Relaxed structures from a DFT study of interstitial Ni at the C core of the basal 90° Shockley partial in SiC (P63mc)

They can include metastable forms and reference structures, such as a clean host or a free molecule. Learned potentials proposed many of the starting structures, and made any amorphous part.

The defect in the dipole's cell (C448NiSi448), relaxed in r2SCAN:
897
Lattice="19.5527 -20.1928 -1.5565 17.7566 20.1928 1.5522 0 0 12.3107" pbc="T T T"
Si 8.974 -2.383 -0.179
C 8.892 -5.52 -0.066
C 17.579 -17.965 -0.014
Si 19.37 -17.342 -0.009
C 19.455 -15.449 -0.01
Si 15.939 -14.796 -0.012
Si 21.244 -14.823 -0.01
C 15.971 -12.906 -0.012
C 21.284 -12.92 -0.013
Si 14.206 -12.278 -0.013
Si 19.512 -12.288 -0.012
Si 24.853 -12.307 -0.018
C 14.206 -10.405 -0.014
C 19.52 -10.395 -0.012
C 24.865 -10.395 -0.014
Si 12.43 -9.797 -0.017
Si 17.742 -9.766 -0.012
Si 23.083 -9.754 -0.012
Si 28.432 -9.756 -0.015
C 12.414 -7.925 -0.023
C 17.72 -7.873 -0.012
C 23.075 -7.843 -0.011
C 28.441 -7.828 -0.009
Si 8.884 -7.365 -0.038
Si 14.172 -7.288 -0.016
Si 19.489 -7.241 -0.011
Si 24.857 -7.196 -0.009
Si 30.234 -7.202 -0.017
C 14.133 -5.411 -0.014
C 19.436 -5.35 -0.01
C 24.828 -5.284 -0.004
C 30.26 -5.286 -0.022
Si 10.643 -4.895 -0.024
Si 5.401 -4.824 -0.024
Si 15.876 -4.751 -0.011
Si 21.201 -4.706 -0.011
Si 32.081 -4.687 -0.012
Si 26.618 -4.616 0.03
C 10.654 -3.061 -0.019
C 5.473 -2.942 -0.028
C 15.78 -2.858 -0.006
C 21.086 -2.811 -0.013
C 32.163 -2.782 -0.017
Si 13.997 -2.257 -0.006
Si 3.78 -2.242 0.006
Si 19.267 -2.198 -0.008
Si 24.641 -2.116 0.01
Si 30.374 -2.107 -0.03
C 13.799 -0.366 0.015
C 19.06 -0.312 -0.006
C 36.009 -0.303 -0.006
Si 12.008 0.23 0.032
C 26.563 -2.683 0.09
C 4.035 -0.348 0.063
Si 5.896 0.241 0.113
Si 27.169 0.536 0.369
Si 9.39 0.242 1.025
C 8.052 -3.069 1.348
Si 8.021 -4.903 1.45
Si 25.078 0.534 1.402
C 8.974 2.124 1.383
C 20.232 -17.979 1.533
C 22.12 -15.465 1.53
C 16.807 -15.433 1.526
Si 18.584 -14.808 1.527
Si 23.921 -14.85 1.523
C 13.326 -12.885 1.527
C 18.623 -12.912 1.526
C 23.954 -12.937 1.523
Si 16.857 -12.282 1.526
Si 22.178 -12.294 1.526
C 11.549 -10.415 1.524
C 16.86 -10.399 1.525
C 22.191 -10.393 1.526
C 27.54 -10.404 1.523
Si 9.772 -9.814 1.523
Si 15.084 -9.778 1.525
Si 20.408 -9.761 1.527
Si 25.76 -9.751 1.525
C 9.764 -7.951 1.51
C 15.062 -7.895 1.524
C 20.39 -7.861 1.528
C 25.761 -7.829 1.529
Si 11.531 -7.337 1.52
Si 16.823 -7.257 1.527
Si 22.166 -7.225 1.528
Si 27.548 -7.185 1.534
C 6.247 -5.472 1.514
C 11.514 -5.48 1.518
C 16.771 -5.371 1.53
C 22.118 -5.33 1.53
C 27.556 -5.266 1.546
Si 13.245 -4.797 1.523
Si 18.526 -4.726 1.53
Si 23.891 -4.675 1.532
Si 29.384 -4.654 1.532
C 2.885 -2.873 1.541
C 13.182 -2.907 1.53
C 18.412 -2.833 1.532
C 23.775 -2.781 1.534
C 29.454 -2.758 1.532
Si 6.357 -2.38 1.51
Si 11.414 -2.336 1.51
Si 16.61 -2.218 1.538
Si 21.938 -2.175 1.531
Si 33.116 -2.172 1.526
C 11.181 -0.437 1.533
C 21.693 -0.293 1.528
C 33.36 -0.28 1.5
Si 19.895 0.329 1.538
Si 35.161 0.337 1.524
Si 29.926 0.394 1.523
C 14.388 2.184 1.544
C 19.726 2.221 1.539
C 24.911 2.385 1.549
Si 5.183 2.798 1.545
Si 10.753 2.775 1.497
Si 16.16 2.827 1.54
Si 21.47 2.865 1.537
Si 31.858 2.893 1.543
C 5.249 4.7 1.538
C 10.691 4.673 1.527
C 16.071 4.717 1.54
C 21.396 4.749 1.543
C 31.921 4.779 1.542
Si 7.057 5.311 1.514
Si 12.472 5.327 1.536
Si 17.841 5.358 1.54
Si 23.147 5.402 1.549
Si 28.426 5.455 1.547
C 7.078 7.234 1.53
C 12.445 7.235 1.539
C 17.799 7.252 1.541
C 23.118 7.28 1.545
C 28.426 7.319 1.541
Si 10.655 7.86 1.537
Si 16.015 7.875 1.54
Si 21.342 7.885 1.542
Si 26.65 7.911 1.547
C 10.658 9.778 1.541
C 16.007 9.768 1.542
C 21.327 9.762 1.541
C 26.643 9.771 1.537
Si 14.23 10.406 1.542
Si 19.557 10.395 1.542
Si 24.866 10.377 1.538
C 24.865 12.243 1.534
C 14.251 12.312 1.546
C 19.569 12.285 1.543
Si 16.04 12.931 1.545
Si 21.344 12.894 1.541
C 16.094 14.825 1.548
C 21.382 14.774 1.541
Si 17.89 15.45 1.548
Si 27.661 -2.092 1.606
C 1.342 -0.317 1.552
C 16.399 -0.33 1.552
Si 3.15 0.301 1.569
Si 14.587 0.29 1.565
C 3.354 2.194 1.552
C 30.083 2.287 1.557
Si 26.662 2.989 1.6
C 26.665 4.844 1.572
C 18.002 17.346 1.555
Si 16.255 17.995 1.552
C 6.706 -0.53 1.714
C 28.156 -0.239 1.736
C 8.213 -0.579 2.146
Si 8.809 -2.382 2.882
Si 8.88 -7.348 3.045
C 8.876 -5.49 3.018
Si 10.624 -4.86 3.04
C 10.594 -2.983 3.035
Si 24.682 -2.119 3.043
C 24.41 -0.237 2.999
C 30.819 -0.249 3.014
Si 22.554 0.36 3.047
Si 7.948 2.703 2.981
C 7.959 4.637 3.031
C 17.575 -17.964 3.065
Si 19.367 -17.341 3.069
C 19.453 -15.447 3.067
Si 15.95 -14.782 3.066
Si 21.241 -14.822 3.066
C 15.977 -12.898 3.066
C 21.282 -12.919 3.065
Si 14.208 -12.279 3.067
Si 19.511 -12.287 3.066
Si 24.855 -12.309 3.059
C 14.207 -10.407 3.065
C 19.52 -10.395 3.066
C 24.867 -10.397 3.064
Si 12.432 -9.799 3.063
Si 17.741 -9.767 3.066
Si 23.084 -9.755 3.065
Si 28.432 -9.755 3.064
C 12.417 -7.932 3.058
C 17.719 -7.874 3.066
C 23.076 -7.844 3.067
C 28.441 -7.827 3.073
Si 14.171 -7.287 3.062
Si 19.488 -7.241 3.067
Si 24.858 -7.197 3.067
Si 30.234 -7.202 3.075
C 14.131 -5.408 3.063
C 19.433 -5.352 3.069
C 24.831 -5.288 3.068
C 30.262 -5.286 3.083
Si 5.408 -4.823 3.064
Si 15.872 -4.748 3.068
Si 21.198 -4.708 3.068
Si 32.087 -4.695 3.073
Si 26.621 -4.619 3.074
C 5.496 -2.944 3.072
C 15.767 -2.852 3.075
C 21.079 -2.815 3.068
C 32.182 -2.801 3.078
C 26.571 -2.687 3.077
Si 13.974 -2.257 3.081
Si 3.785 -2.248 3.079
Si 19.262 -2.199 3.072
Si 30.412 -2.111 3.069
C 3.977 -0.35 3.109
C 13.716 -0.365 3.127
C 19.046 -0.314 3.07
C 36 -0.301 3.075
Si 5.78 0.239 3.132
Si 0.503 0.321 3.093
Si 11.91 0.293 3.09
Si 17.249 0.313 3.083
Si 32.563 0.361 3.051
C 6.076 2.129 3.066
C 11.683 2.161 3.073
C 17.071 2.207 3.078
C 22.354 2.246 3.079
C 32.71 2.255 3.075
C 27.527 2.376 3.147
Si 2.489 2.831 3.093
Si 13.472 2.813 3.083
Si 18.827 2.845 3.076
Si 24.071 2.928 3.099
Si 34.485 2.871 3.076
Si 29.277 2.998 3.092
C 13.386 4.701 3.078
C 18.742 4.731 3.078
C 24.03 4.799 3.099
C 29.3 4.849 3.081
Si 9.759 5.284 3.065
Si 15.164 5.347 3.08
Si 20.501 5.374 3.08
Si 25.783 5.442 3.106
Si 31.07 5.434 3.081
C 9.758 7.214 3.075
C 15.125 7.247 3.08
C 20.463 7.262 3.081
C 25.769 7.308 3.089
Si 7.978 7.868 3.071
Si 13.335 7.867 3.08
Si 18.684 7.879 3.08
Si 23.993 7.9 3.084
Si 29.31 7.915 3.081
C 13.332 9.772 3.082
C 18.671 9.765 3.081
C 23.982 9.766 3.078
Si 11.553 10.424 3.081
Si 16.899 10.401 3.081
Si 22.209 10.386 3.079
C 11.568 12.347 3.084
C 16.918 12.299 3.083
C 22.212 12.263 3.079
Si 18.698 12.918 3.083
Si 23.985 12.858 3.072
Si 13.366 12.954 3.083
C 18.751 14.807 3.086
C 13.411 14.853 3.084
Si 20.537 15.425 3.084
Si 15.221 15.468 3.086
C 15.327 17.367 3.088
Si 18.909 17.979 3.095
Ni 9.799 -0.36 3.206
Si 27.876 0.564 3.442
C 8.069 -2.996 4.503
Si 8.334 0.281 4.549
Si 29.97 0.54 4.471
C 20.231 -17.978 4.606
Si 22.038 -17.358 4.61
C 22.119 -15.463 4.604
C 16.804 -15.435 4.605
Si 18.584 -14.809 4.606
Si 23.92 -14.847 4.598
C 13.323 -12.891 4.606
C 18.623 -12.913 4.605
C 23.954 -12.935 4.598
Si 16.857 -12.282 4.606
Si 22.178 -12.294 4.602
C 11.549 -10.414 4.602
C 16.859 -10.398 4.605
C 22.19 -10.393 4.604
C 27.538 -10.404 4.6
Si 9.772 -9.814 4.598
Si 15.084 -9.776 4.604
Si 20.408 -9.76 4.604
Si 25.76 -9.75 4.603
C 9.764 -7.951 4.584
C 15.061 -7.892 4.603
C 20.392 -7.859 4.605
C 25.76 -7.827 4.607
Si 11.527 -7.331 4.59
Si 16.822 -7.256 4.604
Si 22.169 -7.221 4.606
Si 27.543 -7.175 4.612
C 6.259 -5.463 4.596
C 11.504 -5.469 4.585
C 16.77 -5.371 4.607
C 22.124 -5.324 4.606
C 27.533 -5.241 4.624
Si 8.024 -4.866 4.556
Si 13.241 -4.8 4.602
Si 18.524 -4.726 4.607
Si 23.902 -4.668 4.605
Si 29.338 -4.602 4.608
C 2.891 -2.866 4.62
C 13.164 -2.913 4.611
C 18.409 -2.833 4.61
C 23.808 -2.765 4.597
C 29.336 -2.629 4.604
Si 11.379 -2.388 4.633
Si 6.384 -2.299 4.605
Si 16.608 -2.216 4.614
Si 21.949 -2.172 4.6
Si 33.127 -2.173 4.608
C 1.36 -0.317 4.64
C 16.403 -0.329 4.619
C 21.693 -0.293 4.577
C 33.36 -0.282 4.606
Si 14.596 0.293 4.639
Si 19.893 0.328 4.598
Si 35.159 0.338 4.616
Si 25.119 0.386 4.598
C 8.786 2.139 4.568
C 3.37 2.189 4.635
C 14.398 2.187 4.618
C 19.721 2.221 4.613
C 24.958 2.284 4.631
C 30.141 2.39 4.62
Si 10.686 2.7 4.607
Si 5.207 2.782 4.628
Si 16.165 2.829 4.618
Si 21.463 2.865 4.615
Si 31.892 2.936 4.616
C 10.659 4.631 4.611
C 5.258 4.688 4.617
C 16.074 4.718 4.617
C 21.393 4.75 4.619
C 26.663 4.831 4.648
C 31.941 4.808 4.618
Si 7.066 5.297 4.592
Si 12.455 5.307 4.616
Si 17.843 5.359 4.618
Si 23.141 5.415 4.626
Si 28.426 5.445 4.63
C 7.081 7.226 4.606
C 12.437 7.224 4.617
C 17.8 7.253 4.619
C 23.114 7.288 4.623
C 28.426 7.313 4.622
Si 10.653 7.861 4.614
Si 16.016 7.875 4.619
Si 21.339 7.889 4.621
Si 26.651 7.91 4.625
C 10.658 9.778 4.618
C 16.007 9.769 4.62
C 21.326 9.765 4.619
C 26.643 9.769 4.615
Si 14.23 10.409 4.62
Si 19.556 10.396 4.62
Si 24.867 10.379 4.616
C 24.865 12.248 4.611
C 14.251 12.315 4.622
C 19.569 12.286 4.621
Si 16.04 12.932 4.622
Si 21.345 12.896 4.619
C 16.094 14.826 4.625
C 21.387 14.777 4.621
Si 17.891 15.451 4.626
C 18.002 17.349 4.632
Si 16.252 17.995 4.629
Si 27.379 -2.064 4.672
C 6.591 -0.396 4.681
Si 3.181 0.298 4.663
Si 26.669 2.971 4.674
C 26.893 -0.233 4.797
C 10.919 -0.574 4.9
C 9.397 -0.567 5.765
Si 8.949 -2.397 6.025
C 17.579 -17.965 6.14
Si 19.37 -17.341 6.145
C 19.455 -15.448 6.144
Si 15.939 -14.796 6.143
Si 21.243 -14.822 6.144
C 15.97 -12.906 6.143
C 21.283 -12.92 6.142
Si 14.206 -12.277 6.142
Si 19.512 -12.287 6.143
Si 24.85 -12.303 6.137
C 14.205 -10.404 6.141
C 19.52 -10.395 6.143
C 24.864 -10.393 6.141
Si 12.429 -9.795 6.141
Si 17.742 -9.765 6.143
Si 23.082 -9.753 6.143
Si 28.433 -9.755 6.14
C 12.412 -7.922 6.136
C 17.72 -7.873 6.143
C 23.075 -7.842 6.145
C 28.441 -7.827 6.146
Si 8.88 -7.358 6.12
Si 14.169 -7.284 6.141
Si 19.489 -7.24 6.144
Si 24.857 -7.196 6.146
Si 30.234 -7.202 6.138
C 8.883 -5.51 6.095
C 14.127 -5.406 6.143
C 19.435 -5.35 6.145
C 30.26 -5.286 6.134
Si 10.638 -4.899 6.141
Si 5.409 -4.814 6.133
Si 15.871 -4.748 6.146
Si 21.2 -4.705 6.144
Si 32.081 -4.687 6.143
C 5.492 -2.925 6.135
C 21.085 -2.81 6.141
C 32.162 -2.782 6.138
Si 19.265 -2.197 6.146
Si 30.374 -2.107 6.125
C 19.056 -0.312 6.148
C 24.233 -0.261 6.101
C 36.011 -0.303 6.148
C 30.642 -0.216 6.078
Si 22.49 0.35 6.127
Si 32.496 0.371 6.123
C 11.685 2.129 6.141
C 22.346 2.245 6.149
Si 7.948 2.762 6.134
C 7.955 4.672 6.146
Si 9.761 5.295 6.149
Si 7.977 7.869 6.148
C 24.828 -5.284 6.151
Si 26.618 -4.616 6.185
C 10.635 -3.071 6.162
C 15.767 -2.855 6.151
C 26.563 -2.683 6.245
Si 13.978 -2.252 6.153
Si 3.79 -2.239 6.164
Si 24.641 -2.115 6.165
C 13.763 -0.363 6.168
C 4.051 -0.345 6.226
Si 11.959 0.234 6.217
Si 0.499 0.323 6.166
Si 17.243 0.312 6.16
C 6.099 2.146 6.192
C 17.069 2.205 6.158
C 32.698 2.256 6.154
C 27.515 2.353 6.226
Si 13.464 2.799 6.151
Si 18.827 2.842 6.156
Si 24.066 2.933 6.153
Si 29.268 2.946 6.174
Si 34.481 2.868 6.157
C 13.383 4.693 6.154
C 18.742 4.729 6.157
C 24.028 4.801 6.157
C 29.293 4.818 6.167
Si 15.161 5.342 6.155
Si 20.502 5.372 6.159
Si 25.782 5.44 6.179
Si 31.063 5.423 6.159
C 9.76 7.22 6.153
C 15.124 7.244 6.156
C 20.463 7.261 6.159
C 25.769 7.306 6.166
Si 13.335 7.865 6.155
Si 18.684 7.879 6.159
Si 23.993 7.9 6.162
Si 29.31 7.917 6.158
C 13.334 9.77 6.157
C 18.672 9.766 6.159
C 23.982 9.766 6.156
Si 11.555 10.419 6.158
Si 16.898 10.401 6.16
Si 22.211 10.388 6.157
C 11.574 12.336 6.162
C 16.918 12.299 6.161
C 22.216 12.268 6.157
Si 18.699 12.919 6.16
Si 23.991 12.864 6.152
Si 13.369 12.951 6.163
C 13.417 14.85 6.166
C 18.752 14.809 6.163
Si 20.539 15.429 6.162
Si 15.224 15.467 6.165
C 15.334 17.365 6.168
Si 18.913 17.98 6.174
Si 5.921 0.245 6.281
Si 27.17 0.537 6.525
C 8.056 -3.047 7.546
Si 9.418 0.212 7.473
Si 8.023 -4.89 7.622
Si 25.078 0.534 7.557
C 8.969 2.109 7.605
C 20.229 -17.979 7.688
Si 22.037 -17.36 7.692
C 22.118 -15.464 7.685
C 16.807 -15.433 7.681
Si 18.584 -14.808 7.682
Si 23.916 -14.846 7.679
C 13.326 -12.885 7.682
C 18.623 -12.912 7.681
C 23.952 -12.934 7.678
Si 16.857 -12.282 7.681
Si 22.177 -12.293 7.681
C 11.549 -10.415 7.68
C 16.86 -10.398 7.68
C 22.19 -10.392 7.682
C 27.54 -10.401 7.679
Si 9.772 -9.812 7.678
Si 15.084 -9.778 7.68
Si 20.407 -9.761 7.682
Si 25.759 -9.749 7.68
C 9.764 -7.948 7.666
C 15.063 -7.895 7.678
C 20.39 -7.861 7.683
C 25.761 -7.828 7.684
Si 11.529 -7.331 7.681
Si 16.823 -7.257 7.681
Si 22.166 -7.224 7.683
Si 27.548 -7.185 7.689
C 6.251 -5.463 7.672
C 11.509 -5.471 7.685
C 16.771 -5.371 7.683
C 22.118 -5.329 7.684
C 27.556 -5.265 7.701
Si 13.24 -4.789 7.683
Si 18.526 -4.726 7.684
Si 23.891 -4.675 7.687
Si 29.384 -4.654 7.687
C 2.887 -2.871 7.695
C 13.166 -2.897 7.696
C 18.411 -2.832 7.685
C 23.775 -2.781 7.689
C 29.454 -2.757 7.687
Si 6.365 -2.363 7.688
Si 11.394 -2.311 7.687
Si 16.609 -2.216 7.69
Si 21.938 -2.175 7.685
Si 33.116 -2.172 7.681
C 1.343 -0.316 7.705
C 16.39 -0.33 7.703
C 21.693 -0.293 7.682
C 33.36 -0.28 7.654
Si 3.149 0.303 7.723
Si 14.568 0.286 7.726
Si 19.895 0.328 7.691
Si 35.16 0.337 7.678
Si 29.926 0.394 7.678
C 3.351 2.196 7.707
C 14.383 2.181 7.7
C 19.726 2.221 7.693
C 30.083 2.288 7.712
C 24.911 2.385 7.705
Si 5.178 2.801 7.705
Si 10.754 2.767 7.679
Si 16.155 2.824 7.697
Si 21.47 2.865 7.692
Si 31.858 2.893 7.698
C 5.247 4.703 7.694
C 10.69 4.669 7.688
C 16.069 4.715 7.695
C 21.396 4.749 7.698
C 26.665 4.844 7.727
C 31.921 4.779 7.697
Si 7.051 5.327 7.675
Si 12.471 5.323 7.694
Si 17.839 5.357 7.696
Si 23.147 5.402 7.705
Si 28.426 5.456 7.702
C 7.075 7.244 7.687
C 12.445 7.233 7.695
C 17.798 7.252 7.697
C 23.118 7.28 7.701
C 28.426 7.319 7.697
Si 10.655 7.861 7.694
Si 16.014 7.873 7.697
Si 21.342 7.886 7.698
Si 26.65 7.912 7.702
C 10.658 9.778 7.697
C 16.007 9.767 7.698
C 21.328 9.764 7.696
C 26.643 9.772 7.693
Si 14.23 10.406 7.698
Si 19.558 10.396 7.697
Si 24.866 10.379 7.694
C 24.863 12.246 7.69
C 14.251 12.312 7.701
C 19.571 12.287 7.698
Si 16.04 12.931 7.701
Si 21.347 12.898 7.696
C 16.095 14.825 7.703
C 21.389 14.78 7.697
Si 17.891 15.45 7.703
C 18.004 17.347 7.709
Si 16.256 17.995 7.706
Si 27.661 -2.092 7.762
C 11.182 -0.415 7.774
Si 26.663 2.989 7.756
C 6.74 -0.525 7.914
C 28.156 -0.239 7.891
C 8.256 -0.535 8.664
Si 8.8 -2.365 9.079
Si 7.938 2.736 9.14
C 17.574 -17.964 9.22
Si 19.366 -17.341 9.225
C 19.452 -15.448 9.222
Si 15.95 -14.783 9.221
Si 21.24 -14.821 9.222
C 15.977 -12.898 9.221
C 21.282 -12.919 9.22
Si 14.209 -12.279 9.222
Si 19.511 -12.287 9.221
Si 24.852 -12.306 9.214
C 14.207 -10.407 9.22
C 19.52 -10.395 9.221
C 24.865 -10.394 9.219
Si 12.432 -9.799 9.218
Si 17.741 -9.767 9.221
Si 23.083 -9.753 9.221
Si 28.432 -9.754 9.22
C 12.419 -7.932 9.213
C 17.719 -7.874 9.22
C 23.075 -7.843 9.222
C 28.441 -7.826 9.229
Si 8.882 -7.348 9.202
Si 14.173 -7.287 9.216
Si 19.488 -7.241 9.222
Si 24.857 -7.197 9.223
Si 30.234 -7.202 9.23
C 8.877 -5.489 9.18
C 14.134 -5.409 9.216
C 19.434 -5.352 9.223
C 24.831 -5.287 9.223
C 30.262 -5.286 9.239
Si 5.406 -4.822 9.221
Si 10.615 -4.838 9.203
Si 15.875 -4.748 9.222
Si 21.198 -4.708 9.223
Si 32.087 -4.695 9.229
Si 26.621 -4.619 9.23
C 5.488 -2.944 9.231
C 10.57 -2.944 9.212
C 15.774 -2.854 9.228
C 21.08 -2.815 9.223
C 32.182 -2.801 9.233
C 26.571 -2.687 9.232
Si 3.78 -2.249 9.237
Si 13.986 -2.248 9.236
Si 19.264 -2.199 9.225
Si 24.682 -2.119 9.198
Si 30.412 -2.111 9.224
C 19.047 -0.315 9.222
C 35.998 -0.301 9.229
C 24.41 -0.237 9.154
C 30.819 -0.249 9.169
Si 0.5 0.322 9.247
Si 17.249 0.312 9.233
Si 22.554 0.359 9.201
Si 32.563 0.361 9.206
C 6.065 2.134 9.226
C 11.672 2.126 9.242
C 17.072 2.205 9.232
C 22.354 2.246 9.234
C 32.71 2.255 9.231
Si 13.458 2.788 9.242
Si 18.826 2.844 9.23
Si 34.485 2.871 9.231
Si 29.277 2.997 9.247
C 7.95 4.657 9.189
C 13.38 4.687 9.234
C 18.742 4.731 9.233
C 29.3 4.849 9.237
Si 9.757 5.289 9.222
Si 15.159 5.339 9.235
Si 20.501 5.373 9.235
Si 31.07 5.434 9.236
C 9.757 7.217 9.23
C 15.123 7.242 9.236
C 20.463 7.262 9.236
C 25.769 7.308 9.245
Si 7.977 7.873 9.227
Si 13.334 7.865 9.236
Si 18.684 7.879 9.235
Si 23.993 7.901 9.239
Si 29.31 7.915 9.236
C 13.332 9.771 9.237
C 18.672 9.766 9.236
C 23.982 9.766 9.234
Si 11.553 10.424 9.236
Si 16.899 10.401 9.236
Si 22.21 10.388 9.235
C 11.568 12.347 9.24
C 16.918 12.299 9.238
C 22.214 12.267 9.234
Si 18.699 12.918 9.238
Si 23.987 12.863 9.228
Si 13.366 12.954 9.238
C 18.752 14.808 9.241
C 13.411 14.854 9.239
Si 20.538 15.427 9.239
Si 15.221 15.469 9.241
C 15.327 17.367 9.242
Si 18.91 17.979 9.249
C 13.724 -0.364 9.291
C 3.968 -0.35 9.266
Si 5.762 0.239 9.304
Si 11.859 0.223 9.342
C 27.527 2.376 9.302
Si 24.071 2.928 9.254
C 24.03 4.799 9.254
Si 25.783 5.442 9.261
Si 27.876 0.564 9.598
Si 8.322 0.217 10.436
Si 29.97 0.54 10.627
C 9.767 -7.954 10.737
Si 11.529 -7.329 10.742
C 11.509 -5.464 10.734
Si 8.019 -4.875 10.716
C 8.053 -3.014 10.662
C 21.693 -0.293 10.732
C 8.788 2.09 10.662
Si 10.683 2.691 10.749
Si 7.058 5.309 10.746
C 20.23 -17.978 10.763
Si 22.037 -17.359 10.767
C 22.119 -15.463 10.76
C 16.805 -15.435 10.761
Si 18.584 -14.81 10.762
Si 23.918 -14.846 10.754
C 13.323 -12.892 10.761
C 18.623 -12.913 10.761
C 23.953 -12.935 10.754
Si 16.857 -12.282 10.761
Si 22.178 -12.293 10.758
C 11.55 -10.416 10.756
C 16.86 -10.398 10.76
C 22.19 -10.392 10.759
C 27.538 -10.405 10.756
Si 9.774 -9.816 10.752
Si 15.085 -9.777 10.758
Si 20.408 -9.76 10.76
Si 25.759 -9.75 10.759
C 15.063 -7.894 10.756
C 20.392 -7.859 10.761
C 25.76 -7.827 10.762
Si 16.824 -7.257 10.759
Si 22.169 -7.222 10.761
Si 27.543 -7.175 10.768
C 6.255 -5.47 10.751
C 16.773 -5.372 10.761
C 22.124 -5.324 10.762
C 27.533 -5.241 10.78
Si 13.249 -4.803 10.754
Si 18.527 -4.727 10.762
Si 23.902 -4.668 10.761
Si 29.338 -4.602 10.764
C 2.882 -2.868 10.774
C 13.188 -2.923 10.762
C 18.414 -2.834 10.764
C 23.808 -2.766 10.752
C 29.336 -2.629 10.76
Si 11.422 -2.371 10.771
Si 6.37 -2.306 10.768
Si 16.617 -2.218 10.767
Si 21.949 -2.173 10.755
Si 33.127 -2.173 10.763
Si 27.379 -2.064 10.828
C 1.352 -0.317 10.793
C 16.417 -0.33 10.774
C 33.36 -0.282 10.761
Si 3.168 0.298 10.819
Si 14.614 0.289 10.787
Si 19.893 0.328 10.752
Si 35.158 0.338 10.772
Si 25.118 0.386 10.753
C 3.363 2.19 10.789
C 14.405 2.183 10.774
C 19.721 2.22 10.768
C 24.958 2.284 10.786
C 30.141 2.39 10.775
Si 5.197 2.787 10.784
Si 16.166 2.828 10.772
Si 21.463 2.865 10.77
Si 31.892 2.936 10.772
Si 26.669 2.971 10.829
C 10.654 4.626 10.765
C 5.253 4.694 10.771
C 16.075 4.717 10.772
C 21.393 4.75 10.774
C 26.662 4.831 10.803
C 31.941 4.807 10.773
Si 12.453 5.301 10.769
Si 17.842 5.358 10.773
Si 23.141 5.415 10.78
Si 28.426 5.445 10.785
C 7.077 7.233 10.761
C 12.436 7.221 10.772
C 17.8 7.253 10.774
C 23.114 7.288 10.778
C 28.426 7.312 10.777
Si 10.652 7.862 10.769
Si 16.015 7.873 10.773
Si 21.339 7.889 10.775
Si 26.651 7.91 10.78
C 10.658 9.778 10.774
C 16.007 9.768 10.775
C 21.326 9.765 10.774
C 26.643 9.769 10.77
Si 14.23 10.408 10.775
Si 19.556 10.396 10.775
Si 24.868 10.38 10.771
C 24.866 12.249 10.766
C 14.25 12.314 10.777
C 19.569 12.286 10.776
Si 16.04 12.932 10.777
Si 21.345 12.895 10.775
C 16.094 14.826 10.779
C 21.385 14.776 10.776
Si 17.89 15.451 10.78
C 18 17.349 10.785
Si 16.251 17.995 10.783
C 11.055 -0.536 10.949
C 6.585 -0.406 10.851
C 26.893 -0.233 10.953
C 9.532 -0.553 11.573
C 30.642 -0.216 12.234
Si 7.943 2.747 12.239
C 24.232 -0.262 12.257
Si 0.497 0.323 12.323
Si 17.25 0.312 12.316
Si 22.489 0.35 12.282
Si 32.496 0.371 12.279
C 6.092 2.145 12.336
C 11.695 2.124 12.286
C 17.072 2.205 12.314
C 22.345 2.245 12.305
C 32.698 2.256 12.31
Si 13.471 2.8 12.301
Si 18.828 2.842 12.311
Si 24.065 2.932 12.308
Si 29.268 2.945 12.33
Si 34.481 2.867 12.313
C 7.952 4.663 12.279
C 13.384 4.693 12.308
C 18.742 4.73 12.312
C 24.028 4.801 12.312
C 29.293 4.818 12.323
Si 9.757 5.293 12.298
Si 15.163 5.343 12.309
Si 20.502 5.372 12.314
Si 25.782 5.44 12.335
Si 31.064 5.423 12.314
C 9.758 7.219 12.306
C 15.125 7.244 12.312
C 20.463 7.261 12.314
C 25.769 7.306 12.321
Si 7.976 7.869 12.304
Si 13.335 7.865 12.309
Si 18.684 7.879 12.313
Si 23.993 7.9 12.317
Si 29.31 7.915 12.313
C 13.334 9.769 12.312
C 18.671 9.765 12.314
C 23.982 9.765 12.311
Si 11.555 10.419 12.313
Si 16.898 10.401 12.314
Si 22.21 10.387 12.312
C 11.574 12.336 12.318
C 16.917 12.299 12.316
C 22.215 12.266 12.312
Si 18.698 12.918 12.315
Si 23.99 12.859 12.307
Si 13.369 12.951 12.318
C 13.417 14.85 12.322
C 18.75 14.808 12.318
Si 20.535 15.427 12.317
Si 15.224 15.467 12.32
C 15.334 17.365 12.323
Si 18.907 17.98 12.328
C 27.515 2.352 12.381
